Relaxed structures from a DFT study of an O vacancy near the interface of amorphous SiO2 on amorphous InGaZnO4 (model 2)

They can include metastable forms and reference structures, such as a clean host or a free molecule. Learned potentials proposed many of the starting structures, and made any amorphous part.

A periodic cell (Ga20In20O149Si35Zn20), relaxed in r2SCAN:
244
Lattice="11 0 0 0 11 0 0 0 26.7144" pbc="T T T"
O 4.779 3.272 -0.002
In 10.908 9.018 0.024
In 8.422 5.887 0.1
Zn 9.005 1.142 0.208
O 6.968 1.49 0.166
O 3.454 9.022 0.242
O 7.264 3.998 0.522
O 6.604 6.963 0.644
Zn 10.706 3.524 0.665
O 6.792 9.543 0.86
O 9.723 10.535 0.968
Zn 5.895 0.236 1.065
O 9.627 7.75 1.204
Ga 2.502 10.491 1.173
Zn 2.564 7.529 1.268
O 9.514 2.375 1.733
O 3.901 6.235 1.691
O 4.197 0.058 1.813
O 1.326 9.178 1.825
Zn 2.35 2.53 1.851
O 1.012 4.041 2.056
O 9.066 5.32 2.085
O 1.585 0.841 2.168
In 8.434 9.229 2.24
Zn 10.643 6.592 2.371
Zn 10.527 0.718 2.466
In 5.691 6.652 2.537
In 7.881 3.431 2.558
O 1.438 6.835 2.932
O 3.579 3.357 2.973
In 2.817 5.252 3.217
O 6.588 1.979 3.324
O 7.439 7.633 3.412
Ga 4.534 10.258 3.481
O 8.92 10.808 3.519
O 6.718 5.064 3.616
Ga 1.573 8.595 3.654
O 3.477 8.767 3.694
O 6.346 10.187 3.731
Ga 8.453 5.97 3.835
In 0.052 3.628 3.856
Zn 4.822 2.39 4.047
O 0.125 1.641 4.249
Zn 1.882 0.835 4.331
Ga 7.343 0.664 4.422
O 9.107 4.063 4.388
O 4.42 6.272 4.407
O 10.026 6.744 4.416
O 3.835 0.632 4.501
O 0.877 10.026 4.638
O 1.542 4.66 5.089
Zn 6.872 8.67 5.093
Zn 10.051 0.074 5.162
Ga 5.71 5.154 5.315
Ga 3.689 7.722 5.446
O 1.761 7.784 5.534
O 8.611 1.343 5.639
O 4.557 3.647 5.612
O 5.01 9.019 5.934
Ga 2.755 3.625 6.148
In 0.213 6.353 6.128
O 6.638 6.744 6.106
O 8.298 9.568 6.075
O 6.157 0.974 6.212
O 2.322 1.81 6.274
In 9.005 3.25 6.411
O 7.022 4.237 6.395
In 4.293 0.071 6.516
Ga 1.063 9.489 6.482
O 10.958 10.978 6.949
O 3.954 6.683 7.023
O 9.529 5.316 7.113
Zn 7.835 0.401 7.287
Zn 6.119 2.704 7.252
Ga 7.714 5.804 7.318
O 2.676 9.879 7.258
Ga 0.86 1.494 7.425
O 10.864 3.033 7.408
O 10.844 8.32 7.44
Zn 5.548 7.757 7.471
Ga 9.022 8.845 7.569
O 2.788 4.119 7.907
O 8.019 2.279 8.124
O 1.05 6.102 8.182
Ga 2.956 5.962 8.365
O 8.181 7.409 8.357
O 4.404 0.625 8.579
Zn 10.983 4.513 8.666
O 8.351 10.136 8.77
Zn 3.325 2.508 8.874
O 5.388 3.069 8.996
O 5.406 8.748 9.033
O 1.65 1.443 9.09
O 7.178 5.244 9.062
Ga 0.646 7.813 9.226
In 3.525 9.714 9.171
O 2.561 7.743 9.548
Ga 8.59 2.7 9.804
O 4.155 5.755 9.811
Ga 8.7 6.171 9.813
Ga 5.642 4.648 9.917
O 0.489 9.573 10.025
Zn 9.82 10.573 10.002
O 9.484 4.383 10.148
O 9.951 1.507 10.158
O 10.316 7.063 10.237
In 7.021 8.941 10.286
In 5.274 1.345 10.414
Ga 0.68 1.998 10.526
O 1.039 3.812 10.849
O 3.683 2.638 10.851
O 7.348 2.153 11.095
Ga 3.689 7.083 11.129
O 3.479 10.596 11.052
O 7.874 7.12 11.179
O 6.086 10.622 11.298
O 8.726 9.735 11.508
Ga 2.74 3.915 11.666
O 5.909 4.74 11.748
In 1.558 10.117 11.732
Zn 10.578 4.678 11.916
O 5.299 7.866 11.853
O 0.9 1.101 12.104
O 2.982 5.688 12.244
In 9.658 7.947 12.241
O 2.703 8.269 12.28
In 7.631 0.392 12.426
Zn 6.931 3.39 12.666
In 4.398 9.65 12.741
In 6.688 6.416 12.769
O 10.78 6.303 12.858
Zn 1.465 7.051 13.179
O 0.309 9.065 13.3
O 2.612 3.418 13.44
O 6.203 1.834 13.484
O 8.084 4.728 13.547
O 10.348 3.453 13.61
O 8.174 7.574 13.833
O 2.451 10.501 13.791
O 8.97 0.68 13.863
In 0.969 2.102 13.897
O 5.617 10.469 14.175
In 3.472 5.091 14.267
O 5.287 6.235 14.408
Si 1.15 9.862 14.477
Si 9.185 4.085 14.583
Si 5.632 0.981 14.748
O 0.181 0.077 14.994
O 2.186 6.513 15.11
O 4.176 1.529 15.225
Si 9.541 10.955 15.152
O 8.319 3.012 15.446
Si 8.184 8.088 15.367
O 9.033 9.45 15.367
O 4.042 8.258 15.609
O 1.666 2.477 15.744
Si 5.315 7.258 15.7
O 9.877 4.995 15.76
O 6.615 8.172 15.793
O 1.449 8.93 15.757
O 6.611 1.131 16.046
Si 3.196 2.415 16.131
Si 2.542 7.79 16.064
O 3.917 3.986 16.151
O 9.203 0.76 16.502
Si 8 1.832 16.495
O 8.827 7.18 16.522
O 5.111 6.241 16.949
Si 9.436 5.81 17.094
Si 4.705 4.75 17.41
O 3.21 1.947 17.669
O 2.591 7.586 17.655
O 5.989 3.913 17.819
O 7.99 2.376 18.015
O 8.342 5.013 17.987
O 10.626 6.195 18.129
O 0.754 0.82 18.371
Si 7.442 3.792 18.534
O 3.708 4.818 18.654
Si 2.032 1.788 18.757
O 1.428 3.22 19.214
Si 2.628 7.936 19.233
O 9.839 9.82 19.188
Si 10.851 0.063 19.507
O 3.103 9.448 19.574
Si 10.88 6.583 19.692
O 1.172 7.548 19.799
O 2.874 1.101 19.972
O 3.706 7.037 20.008
O 7.346 3.776 20.142
Si 3.863 5.452 20.144
O 10.012 1.139 20.398
O 9.676 7.452 20.356
O 0.16 5.172 20.49
Si 9.245 9.019 20.534
O 0.965 10.446 20.522
Si 2.547 10.626 20.531
Si 1.308 4.029 20.606
O 5.31 5.243 20.757
O 7.666 9.179 20.855
O 2.7 4.753 21.013
Si 6.501 4.372 21.388
O 1.101 2.864 21.735
Si 9.503 0.51 21.826
O 9.88 9.902 21.789
O 7.91 0.626 21.974
Si 7.055 10.149 22.134
O 3.014 10.609 22.074
O 5.779 3.198 22.252
O 7.404 5.326 22.291
O 10.355 1.296 22.989
Si 0.65 2.224 23.115
O 8.864 7.318 23.348
O 9.699 4.868 23.401
Si 3.284 0.238 23.501
O 4.508 1.264 23.543
Si 8.342 5.788 23.525
O 7.778 9.676 23.578
Si 5.203 2.735 23.666
O 1.798 1.18 23.983
O 0.628 3.379 24.22
O 3.945 3.616 24.246
O 0.986 5.933 24.263
Si 8.806 8.652 24.284
Si 10.852 4.793 24.506
O 3.507 10.076 24.549
O 6.399 2.822 24.758
O 3.165 7.428 24.816
O 10.232 9.183 24.796
O 7.647 5.561 24.936
Si 2.022 6.425 25.402
O 5.48 8.565 25.41
Si 3.877 8.76 25.429
O 8.058 8.188 25.69
Si 1.29 1.326 25.752
Si 3.481 3.661 25.799
O 10.287 4.844 26.035
O 2.726 5.06 26.034
O 10.82 1.828 26.107
O 2.429 2.431 26.266
O 1.573 10.851 26.278
Si 6.376 2.957 26.386
Si 6.661 8.336 26.48
O 1.22 7.205 26.564

A periodic cell (Ga20In20O149Si35Zn20, charge -2), relaxed in r2SCAN:
244
Lattice="11 0 0 0 11 0 0 0 26.7144" pbc="T T T"
In 10.925 9.022 0.012
In 8.419 5.933 0.102
Zn 9.001 1.122 0.179
O 6.986 1.508 0.156
O 3.445 9.018 0.237
O 7.245 4.032 0.505
O 6.616 7.042 0.646
Zn 10.694 3.527 0.654
O 6.821 9.629 0.885
O 9.745 10.532 0.961
O 9.641 7.73 1.174
Ga 2.527 10.495 1.173
Zn 2.564 7.53 1.27
Zn 6.04 0.385 1.389
O 9.499 2.364 1.699
O 3.901 6.231 1.679
O 4.218 0.042 1.825
O 1.332 9.182 1.816
Zn 2.341 2.532 1.852
O 1.004 4.029 2.044
O 9.054 5.314 2.07
O 1.589 0.839 2.159
In 8.458 9.201 2.233
Zn 10.523 0.724 2.448
Zn 10.637 6.566 2.369
In 7.867 3.417 2.526
In 5.688 6.656 2.525
O 3.622 3.36 2.912
O 1.434 6.827 2.918
O 6.556 1.859 3.174
In 2.822 5.24 3.209
O 7.441 7.615 3.412
Ga 4.503 10.224 3.485
O 8.905 10.793 3.509
O 6.697 5.035 3.593
Ga 1.553 8.583 3.647
O 3.459 8.734 3.688
O 6.322 10.163 3.724
Ga 8.442 5.947 3.83
In 0.048 3.639 3.867
Zn 4.809 2.355 4.012
O 0.111 1.635 4.226
Zn 1.865 0.823 4.321
Ga 7.328 0.632 4.415
O 9.071 4.044 4.365
O 4.415 6.257 4.409
O 10.018 6.729 4.402
O 3.817 0.616 4.494
O 0.86 10.018 4.631
Zn 10.047 0.081 5.145
O 1.571 4.649 5.077
Zn 6.861 8.644 5.089
Ga 5.706 5.135 5.3
Ga 3.675 7.702 5.446
O 1.751 7.781 5.531
O 8.594 1.345 5.612
O 4.569 3.605 5.586
O 4.992 9.008 5.928
Ga 2.766 3.601 6.136
In 0.216 6.332 6.115
O 6.629 6.735 6.105
O 8.271 9.566 6.078
O 6.146 0.968 6.179
O 2.315 1.79 6.271
In 8.998 3.246 6.4
O 7.01 4.23 6.399
In 4.276 0.065 6.51
Ga 1.049 9.478 6.478
O 10.94 10.972 6.944
O 3.944 6.676 7.033
O 9.514 5.307 7.13
Zn 6.102 2.692 7.245
Zn 7.823 0.393 7.269
Ga 7.698 5.798 7.325
O 2.657 9.876 7.261
Ga 0.854 1.483 7.426
O 10.854 3.019 7.407
O 10.836 8.309 7.445
Zn 5.536 7.755 7.471
Ga 9.017 8.838 7.561
O 2.806 4.098 7.896
O 8.014 2.265 8.115
O 1.052 6.092 8.197
Ga 2.954 5.935 8.369
O 8.169 7.411 8.369
O 4.401 0.617 8.574
Zn 10.951 4.518 8.643
O 8.353 10.137 8.766
Zn 3.327 2.491 8.873
O 5.396 3.052 9.005
O 5.399 8.743 9.04
O 1.642 1.435 9.095
O 7.169 5.241 9.076
Ga 0.649 7.802 9.227
In 3.513 9.707 9.169
O 2.566 7.735 9.569
Ga 8.587 2.699 9.792
O 4.141 5.728 9.828
Ga 8.698 6.168 9.816
Ga 5.636 4.631 9.927
O 0.509 9.567 10.025
Zn 9.844 10.566 9.973
O 9.943 1.502 10.169
O 9.479 4.38 10.157
O 10.318 7.059 10.25
In 7.039 8.943 10.265
In 5.262 1.319 10.422
Ga 0.672 2 10.529
O 3.678 2.634 10.855
O 1.036 3.806 10.879
O 7.357 2.158 11.101
Ga 3.683 7.087 11.127
O 3.494 10.607 11.057
O 7.879 7.12 11.191
O 6.107 10.605 11.327
O 8.758 9.738 11.502
Ga 2.745 3.922 11.664
In 1.568 10.119 11.738
O 5.898 4.732 11.768
Zn 10.575 4.684 11.915
O 5.293 7.846 11.865
O 0.887 1.096 12.108
In 9.667 7.947 12.24
O 2.967 5.699 12.252
O 2.709 8.283 12.299
In 7.689 0.409 12.389
Zn 6.925 3.381 12.672
In 4.429 9.654 12.729
In 6.688 6.415 12.77
O 10.779 6.3 12.88
Zn 1.464 7.059 13.178
O 0.315 9.064 13.327
O 2.633 3.421 13.446
O 6.229 1.809 13.496
O 10.348 3.442 13.626
O 8.078 4.716 13.577
O 8.177 7.575 13.847
O 2.444 10.529 13.807
O 8.959 0.666 13.899
In 0.99 2.104 13.891
O 5.583 10.451 14.226
In 3.484 5.105 14.26
O 5.302 6.242 14.431
Si 1.156 9.871 14.492
Si 9.189 4.073 14.597
Si 5.639 0.97 14.757
O 0.182 0.076 15.025
O 2.193 6.516 15.125
O 4.192 1.554 15.228
Si 9.546 10.945 15.178
Si 8.191 8.081 15.38
O 9.051 9.436 15.403
O 8.331 3.006 15.477
O 4.053 8.26 15.639
O 1.673 2.491 15.746
Si 5.327 7.264 15.72
O 9.891 4.983 15.773
O 6.626 8.179 15.82
O 1.467 8.941 15.775
O 6.609 1.126 16.067
Si 3.205 2.43 16.131
Si 2.549 7.792 16.076
O 3.926 3.999 16.164
O 9.199 0.746 16.531
Si 8 1.82 16.515
O 8.823 7.16 16.533
O 5.13 6.248 16.974
Si 9.45 5.8 17.104
Si 4.716 4.757 17.419
O 3.213 1.952 17.667
O 2.593 7.578 17.667
O 6.001 3.92 17.831
O 7.984 2.365 18.036
O 8.367 4.996 18.004
O 10.641 6.197 18.133
O 0.757 0.821 18.364
Si 7.452 3.788 18.549
O 3.717 4.818 18.663
Si 2.032 1.788 18.751
O 1.434 3.223 19.209
Si 2.636 7.937 19.242
O 9.844 9.815 19.173
Si 10.851 0.055 19.503
O 3.123 9.447 19.572
Si 10.884 6.59 19.7
O 1.183 7.546 19.811
O 2.879 1.103 19.963
O 3.709 7.035 20.019
O 7.356 3.788 20.155
Si 3.869 5.451 20.153
O 10.027 1.141 20.388
O 9.681 7.457 20.352
O 0.168 5.173 20.49
Si 9.223 9.028 20.531
O 0.98 10.431 20.495
Si 2.557 10.627 20.524
Si 1.31 4.025 20.608
O 5.318 5.248 20.761
O 7.659 9.185 20.834
O 2.704 4.747 21.016
Si 6.509 4.382 21.402
O 1.104 2.855 21.727
Si 9.472 0.51 21.811
O 9.891 9.913 21.764
O 7.891 0.65 21.923
Si 6.934 10.179 22.123
O 2.997 10.621 22.071
O 5.776 3.206 22.247
O 7.405 5.341 22.302
O 10.34 1.301 22.971
Si 0.636 2.218 23.108
O 8.852 7.36 23.348
O 9.706 4.917 23.393
Si 3.288 0.239 23.496
Si 8.346 5.832 23.529
O 4.487 1.287 23.555
O 7.82 9.748 23.551
Si 5.205 2.743 23.665
O 1.787 1.181 23.972
O 0.614 3.392 24.192
O 3.956 3.644 24.236
O 1.012 5.936 24.25
Si 8.805 8.715 24.269
Si 10.86 4.811 24.497
O 3.486 10.074 24.541
O 6.41 2.836 24.744
O 3.2 7.427 24.814
O 10.257 9.191 24.783
O 7.653 5.599 24.938
Si 2.046 6.431 25.393
O 5.495 8.627 25.422
Si 3.89 8.775 25.431
Si 1.293 1.326 25.742
O 8.063 8.264 25.689
Si 3.487 3.664 25.79
O 10.293 4.857 26.022
O 2.737 5.064 26.029
O 10.82 1.827 26.08
O 2.428 2.44 26.237
O 1.586 10.86 26.277
Si 6.384 2.961 26.375
O 1.234 7.212 26.544
Si 6.678 8.431 26.499
O 4.784 3.264 26.694

A periodic cell (Ga20In20O149Si35Zn20), relaxed in r2SCAN:
244
Lattice="11 0 0 0 11 0 0 0 26.7144" pbc="T T T"
O 3.568 9.123 0.017
O 7.003 1.41 0.128
In 8.393 5.726 0.061
In 0.022 9.052 0.071
Zn 9.049 1.166 0.224
O 7.285 3.902 0.503
Zn 10.745 3.534 0.612
O 6.751 6.856 0.781
O 6.816 9.439 0.917
Zn 5.924 0.131 0.961
O 9.771 10.565 0.999
Ga 2.589 10.546 1.068
Zn 2.726 7.614 1.179
O 9.802 7.86 1.349
Zn 2.373 2.57 1.722
O 3.983 6.291 1.677
O 4.263 0.035 1.785
O 9.555 2.421 1.777
O 1.527 9.18 1.777
O 1.033 4.09 2.015
O 1.657 0.861 2.138
O 9.085 5.334 2.08
In 8.52 9.241 2.285
Zn 10.585 0.748 2.437
Zn 10.721 6.549 2.364
In 7.907 3.437 2.583
In 5.734 6.68 2.617
O 3.572 3.364 2.927
O 1.503 6.847 2.926
In 2.85 5.27 3.162
O 6.61 2.01 3.361
O 7.487 7.65 3.47
Ga 4.579 10.271 3.466
O 8.943 10.842 3.54
O 6.76 5.071 3.641
Ga 1.656 8.594 3.614
O 3.557 8.76 3.713
In 0.072 3.623 3.797
Ga 8.499 5.986 3.829
O 6.377 10.195 3.76
Zn 4.822 2.411 4.005
Zn 1.928 0.826 4.246
O 0.178 1.645 4.231
Ga 7.364 0.679 4.433
O 9.15 4.067 4.395
O 4.441 6.262 4.415
O 10.078 6.723 4.423
O 3.868 0.641 4.478
O 0.93 10.014 4.588
Zn 10.091 0.111 5.141
O 1.55 4.649 5.069
Zn 6.886 8.689 5.123
Ga 5.732 5.143 5.327
Ga 3.723 7.724 5.458
O 1.796 7.784 5.538
O 4.567 3.648 5.586
O 8.634 1.354 5.652
O 5.035 9.022 5.972
Ga 2.768 3.625 6.125
In 0.251 6.337 6.119
O 6.642 6.735 6.123
O 8.31 9.581 6.097
O 6.174 0.972 6.229
O 2.369 1.805 6.276
In 9.031 3.255 6.411
O 7.04 4.227 6.404
Ga 1.091 9.479 6.44
In 4.298 0.088 6.506
O 10.991 10.973 6.906
O 3.973 6.68 7.03
O 9.547 5.311 7.12
O 2.687 9.892 7.248
Zn 7.857 0.394 7.286
Zn 6.146 2.693 7.264
Ga 7.73 5.798 7.318
Ga 0.89 1.486 7.4
O 10.888 3.023 7.406
O 10.865 8.323 7.429
Zn 5.567 7.75 7.494
Ga 9.045 8.843 7.573
O 2.803 4.12 7.886
O 8.034 2.278 8.13
O 1.056 6.096 8.177
O 8.194 7.407 8.348
Ga 2.959 5.958 8.355
O 4.413 0.622 8.583
Zn 10.983 4.507 8.665
O 8.361 10.129 8.781
Zn 3.328 2.506 8.851
O 5.392 3.068 8.997
O 1.655 1.432 9.079
O 7.17 5.254 9.062
O 5.402 8.736 9.06
Ga 0.644 7.821 9.215
In 3.525 9.718 9.163
O 2.556 7.753 9.537
Ga 8.58 2.705 9.811
O 4.146 5.757 9.809
Ga 8.692 6.183 9.812
Ga 5.634 4.651 9.912
O 0.482 9.581 10.017
Zn 9.815 10.58 10.019
O 9.471 4.39 10.144
O 9.941 1.513 10.166
O 10.309 7.076 10.229
In 7.022 8.964 10.293
In 5.259 1.346 10.422
Ga 0.677 1.992 10.505
O 3.667 2.638 10.833
O 1.019 3.812 10.823
O 7.333 2.163 11.102
Ga 3.674 7.083 11.124
O 3.472 10.591 11.054
O 7.854 7.132 11.173
O 6.077 10.631 11.318
O 8.711 9.751 11.522
Ga 2.717 3.911 11.647
O 5.883 4.743 11.745
In 1.545 10.112 11.727
Zn 10.553 4.676 11.902
O 5.271 7.866 11.875
O 0.892 1.101 12.087
O 2.958 5.679 12.228
In 9.632 7.952 12.242
O 2.675 8.264 12.267
In 7.619 0.412 12.44
Zn 6.901 3.396 12.675
O 10.741 6.301 12.844
In 6.657 6.42 12.767
In 4.373 9.65 12.755
Zn 1.44 7.026 13.137
O 0.268 9.07 13.278
O 2.574 3.398 13.417
O 6.157 1.84 13.488
O 8.059 4.756 13.518
O 10.325 3.491 13.614
O 8.993 0.771 13.831
O 8.123 7.601 13.823
O 2.416 10.481 13.794
In 0.917 2.101 13.876
O 5.574 10.479 14.203
In 3.443 5.054 14.255
O 5.25 6.197 14.418
Si 1.106 9.844 14.47
Si 9.152 4.127 14.571
Si 5.591 0.997 14.764
O 0.143 0.056 14.999
O 2.127 6.476 15.037
Si 9.501 0.015 15.134
O 4.137 1.541 15.253
Si 8.12 8.139 15.346
O 8.874 9.552 15.311
O 8.267 3.056 15.416
O 3.978 8.204 15.634
O 1.596 2.442 15.729
Si 5.258 7.211 15.718
O 1.392 8.887 15.733
O 9.811 5.05 15.757
O 6.558 8.128 15.809
O 6.589 1.163 16.049
Si 2.463 7.725 16.027
Si 3.116 2.393 16.152
O 3.8 3.979 16.177
O 9.184 0.83 16.485
Si 7.971 1.889 16.487
O 8.868 7.3 16.488
O 5.052 6.2 16.969
Si 9.322 5.875 17.072
Si 4.59 4.728 17.441
O 2.438 7.412 17.599
O 3.117 1.917 17.685
O 8.095 5.129 17.819
O 5.844 3.842 17.853
O 7.966 2.472 17.995
O 10.422 6.166 18.221
Si 7.338 3.869 18.483
O 0.768 0.704 18.571
O 3.602 4.826 18.687
Si 2.025 1.736 18.855
Si 2.469 7.894 19.143
O 1.401 3.159 19.304
O 2.884 9.447 19.292
O 9.913 9.738 19.462
Si 10.759 6.552 19.766
O 1.028 7.547 19.768
Si 10.94 10.981 19.781
O 2.954 1.059 20.007
O 3.549 7.063 19.999
O 7.326 3.953 20.09
Si 3.75 5.478 20.172
O 10.001 1.083 20.531
O 0.09 5.143 20.523
Si 2.694 10.539 20.494
O 9.602 7.405 20.55
Si 1.23 3.994 20.683
O 5.218 5.32 20.762
Si 9.229 8.977 20.776
O 1.107 10.477 20.833
O 2.62 4.753 21.062
O 7.618 9.113 21.113
Si 6.479 4.52 21.354
O 3.718 10.243 21.687
O 0.946 2.873 21.812
O 7.775 0.578 22.031
Si 9.397 0.568 21.953
O 9.803 9.949 22.005
O 5.891 3.305 22.232
O 7.365 5.53 22.218
Si 7.094 10.098 22.361
Si 4.798 10.526 22.861
O 10.035 1.525 23.083
O 4.945 1.097 23.246
Si 0.466 2.286 23.226
O 9.642 5.028 23.395
O 8.807 7.442 23.385
Si 8.269 5.905 23.505
Si 5.345 2.619 23.569
O 7.733 9.725 23.831
O 1.424 1.248 24.036
O 3.979 3.313 24.16
O 4.161 9.815 24.171
O 0.501 3.518 24.254
O 0.96 6.04 24.263
Si 8.848 8.685 24.427
Si 10.798 4.933 24.496
O 6.489 2.779 24.721
O 3.25 7.363 24.734
O 7.548 5.613 24.891
O 10.275 9.235 24.867
Si 4.089 8.648 25.283
Si 2.1 6.398 25.356
O 5.634 8.202 25.473
Si 1.235 1.293 25.66
Si 3.499 3.526 25.689
O 8.207 8.116 25.839
O 2.808 4.978 25.862
O 10.256 4.945 26.047
O 10.815 1.857 26.199
O 1.555 10.828 26.248
O 2.408 2.387 26.256
Si 6.396 2.873 26.342
O 4.798 3.18 26.64
O 1.359 7.178 26.562
Si 6.773 8.193 26.581

A periodic cell (Ga20In20O149Si35Zn20, charge +1, net moment 1 μB), relaxed in r2SCAN:
244
Lattice="11 0 0 0 11 0 0 0 26.7144" pbc="T T T"
In 8.369 5.693 0.032
O 3.571 9.137 0.027
O 6.991 1.4 0.135
In 0.038 9.053 0.093
Zn 9.033 1.194 0.224
O 7.275 3.883 0.507
Zn 10.741 3.543 0.609
O 6.752 6.837 0.786
Zn 5.897 0.099 0.908
O 6.808 9.42 0.927
Ga 2.594 10.552 1.082
O 9.745 10.597 1.058
Zn 2.732 7.621 1.177
O 9.821 7.906 1.392
Zn 2.363 2.577 1.702
O 3.978 6.286 1.672
O 4.268 0.041 1.8
O 9.558 2.422 1.786
O 1.531 9.192 1.791
O 1.026 4.093 2.016
O 9.085 5.343 2.065
O 1.655 0.868 2.166
In 8.484 9.222 2.311
Zn 10.723 6.541 2.354
Zn 10.596 0.763 2.465
In 7.909 3.438 2.582
In 5.731 6.662 2.61
O 3.543 3.354 2.942
O 1.504 6.854 2.918
In 2.841 5.272 3.155
O 6.613 2.032 3.401
O 7.482 7.644 3.472
Ga 4.609 10.265 3.471
O 9.021 10.859 3.534
O 6.769 5.068 3.635
Ga 1.656 8.592 3.62
O 3.564 8.769 3.721
In 0.083 3.616 3.803
Ga 8.506 5.98 3.822
O 6.425 10.206 3.762
Zn 4.807 2.416 3.998
O 0.158 1.624 4.226
Zn 1.938 0.839 4.291
O 9.155 4.049 4.389
O 4.445 6.253 4.407
O 10.086 6.707 4.418
O 3.896 0.628 4.497
Ga 7.308 0.714 4.501
O 0.905 10.009 4.6
O 1.552 4.654 5.062
Zn 6.914 8.666 5.138
Zn 10.063 0.008 5.181
Ga 5.739 5.14 5.318
Ga 3.738 7.72 5.45
O 1.808 7.783 5.529
O 4.579 3.639 5.596
O 8.666 1.309 5.668
O 5.066 9.018 5.961
O 8.423 9.551 6.014
Ga 2.771 3.634 6.116
In 0.254 6.33 6.125
O 6.646 6.733 6.112
O 6.214 0.964 6.236
O 2.338 1.818 6.222
In 9.048 3.265 6.409
O 7.054 4.223 6.383
Ga 1.114 9.46 6.447
In 4.335 0.059 6.517
O 0.004 10.978 6.893
O 3.98 6.679 7.02
O 9.552 5.314 7.106
O 2.704 9.892 7.243
Zn 7.874 0.429 7.35
Zn 6.138 2.722 7.263
Ga 7.742 5.801 7.305
Ga 0.894 1.502 7.39
O 10.894 3.035 7.407
O 10.885 8.325 7.427
Zn 5.573 7.734 7.503
Ga 9.063 8.837 7.561
O 2.808 4.118 7.877
O 8.031 2.306 8.119
O 1.064 6.092 8.174
O 8.194 7.412 8.325
Ga 2.966 5.963 8.352
O 4.423 0.633 8.57
Zn 0.026 4.493 8.71
O 8.37 10.13 8.743
Zn 3.34 2.513 8.85
O 5.394 3.074 8.996
O 7.173 5.259 9.042
O 5.409 8.767 9.034
O 1.67 1.432 9.056
Ga 0.652 7.823 9.221
In 3.523 9.726 9.172
O 2.562 7.757 9.527
Ga 8.584 2.707 9.817
O 4.16 5.77 9.794
Ga 8.695 6.182 9.803
Ga 5.644 4.66 9.911
O 0.484 9.588 10.007
Zn 9.802 10.57 10.028
O 9.951 1.507 10.113
O 9.467 4.39 10.143
O 10.304 7.083 10.211
In 6.987 8.94 10.327
In 5.255 1.351 10.437
Ga 0.681 1.984 10.487
O 3.661 2.646 10.822
O 1.013 3.817 10.777
O 7.336 2.154 11.095
Ga 3.681 7.083 11.124
O 3.469 10.605 11.052
O 7.854 7.118 11.166
O 6.066 10.633 11.313
O 8.693 9.742 11.505
Ga 2.704 3.918 11.635
O 5.894 4.741 11.736
In 1.541 10.115 11.725
Zn 10.547 4.664 11.908
O 5.286 7.879 11.852
O 0.884 1.106 12.073
O 2.964 5.68 12.217
In 9.629 7.948 12.24
O 2.684 8.267 12.258
In 7.593 0.397 12.461
Zn 6.912 3.395 12.675
O 10.752 6.302 12.82
In 6.661 6.412 12.773
In 4.36 9.651 12.766
Zn 1.446 7.029 13.14
O 0.268 9.069 13.265
O 2.55 3.402 13.397
O 6.141 1.85 13.477
O 8.065 4.758 13.509
O 10.324 3.492 13.606
O 8.997 0.769 13.814
O 8.126 7.602 13.812
O 2.41 10.482 13.785
In 0.908 2.094 13.876
O 5.589 10.488 14.184
In 3.432 5.042 14.258
O 5.238 6.197 14.4
Si 1.101 9.843 14.464
Si 9.153 4.129 14.571
Si 5.585 1.005 14.761
O 0.139 0.058 14.986
O 2.124 6.476 15.028
Si 9.495 0.017 15.126
O 4.127 1.534 15.247
Si 8.118 8.138 15.34
O 8.868 9.554 15.295
O 8.265 3.055 15.404
O 3.974 8.204 15.617
O 1.593 2.443 15.721
Si 5.252 7.208 15.706
O 1.387 8.884 15.723
O 9.81 5.053 15.754
O 6.554 8.122 15.79
O 6.586 1.171 16.039
Si 2.461 7.725 16.023
Si 3.11 2.385 16.156
O 3.796 3.971 16.173
O 9.18 0.833 16.473
Si 7.968 1.894 16.483
O 8.869 7.302 16.48
O 5.043 6.195 16.953
Si 9.318 5.877 17.071
Si 4.585 4.725 17.437
O 2.439 7.416 17.593
O 3.108 1.909 17.685
O 5.839 3.841 17.85
O 8.084 5.132 17.808
O 7.966 2.477 17.989
O 10.41 6.167 18.225
Si 7.333 3.872 18.479
O 0.761 0.702 18.581
O 3.598 4.828 18.683
Si 2.02 1.731 18.863
Si 2.464 7.896 19.14
O 1.4 3.155 19.31
O 2.879 9.448 19.292
O 9.906 9.738 19.479
Si 10.755 6.552 19.769
O 1.022 7.55 19.761
Si 10.936 10.979 19.793
O 2.952 1.056 20.013
O 3.543 7.064 19.996
O 7.325 3.957 20.087
Si 3.748 5.481 20.168
O 9.999 1.08 20.549
O 0.092 5.145 20.526
Si 2.689 10.534 20.498
O 9.603 7.402 20.566
Si 1.232 3.995 20.686
O 5.218 5.328 20.756
Si 9.228 8.974 20.792
O 1.103 10.474 20.843
O 2.624 4.751 21.063
O 7.617 9.107 21.133
Si 6.483 4.536 21.347
O 3.709 10.233 21.696
O 0.948 2.88 21.822
Si 9.397 0.564 21.969
O 9.8 9.943 22.028
O 7.775 0.574 22.058
O 5.899 3.331 22.246
O 7.376 5.556 22.199
Si 7.089 10.095 22.372
Si 4.793 10.532 22.859
O 10.036 1.524 23.099
O 4.933 1.108 23.23
Si 0.466 2.286 23.229
O 9.637 5.015 23.397
O 8.844 7.44 23.414
Si 8.274 5.908 23.494
Si 5.337 2.626 23.562
O 7.712 9.709 23.85
O 1.421 1.245 24.048
O 3.97 3.315 24.166
O 4.167 9.832 24.188
O 0.504 3.513 24.269
O 0.95 6.045 24.272
Si 8.841 8.69 24.445
Si 10.795 4.929 24.494
O 6.474 2.768 24.728
O 3.237 7.376 24.747
O 7.529 5.61 24.869
O 10.245 9.288 24.919
Si 4.086 8.658 25.286
Si 2.092 6.403 25.361
O 5.625 8.194 25.485
Si 1.221 1.293 25.666
Si 3.488 3.53 25.69
O 2.798 4.982 25.871
O 8.21 8.097 25.857
O 10.248 4.945 26.048
O 10.8 1.852 26.212
O 2.394 2.39 26.27
Si 6.377 2.86 26.343
O 1.535 10.833 26.278
O 4.783 3.175 26.65
O 1.352 7.186 26.573
Si 6.77 8.174 26.584
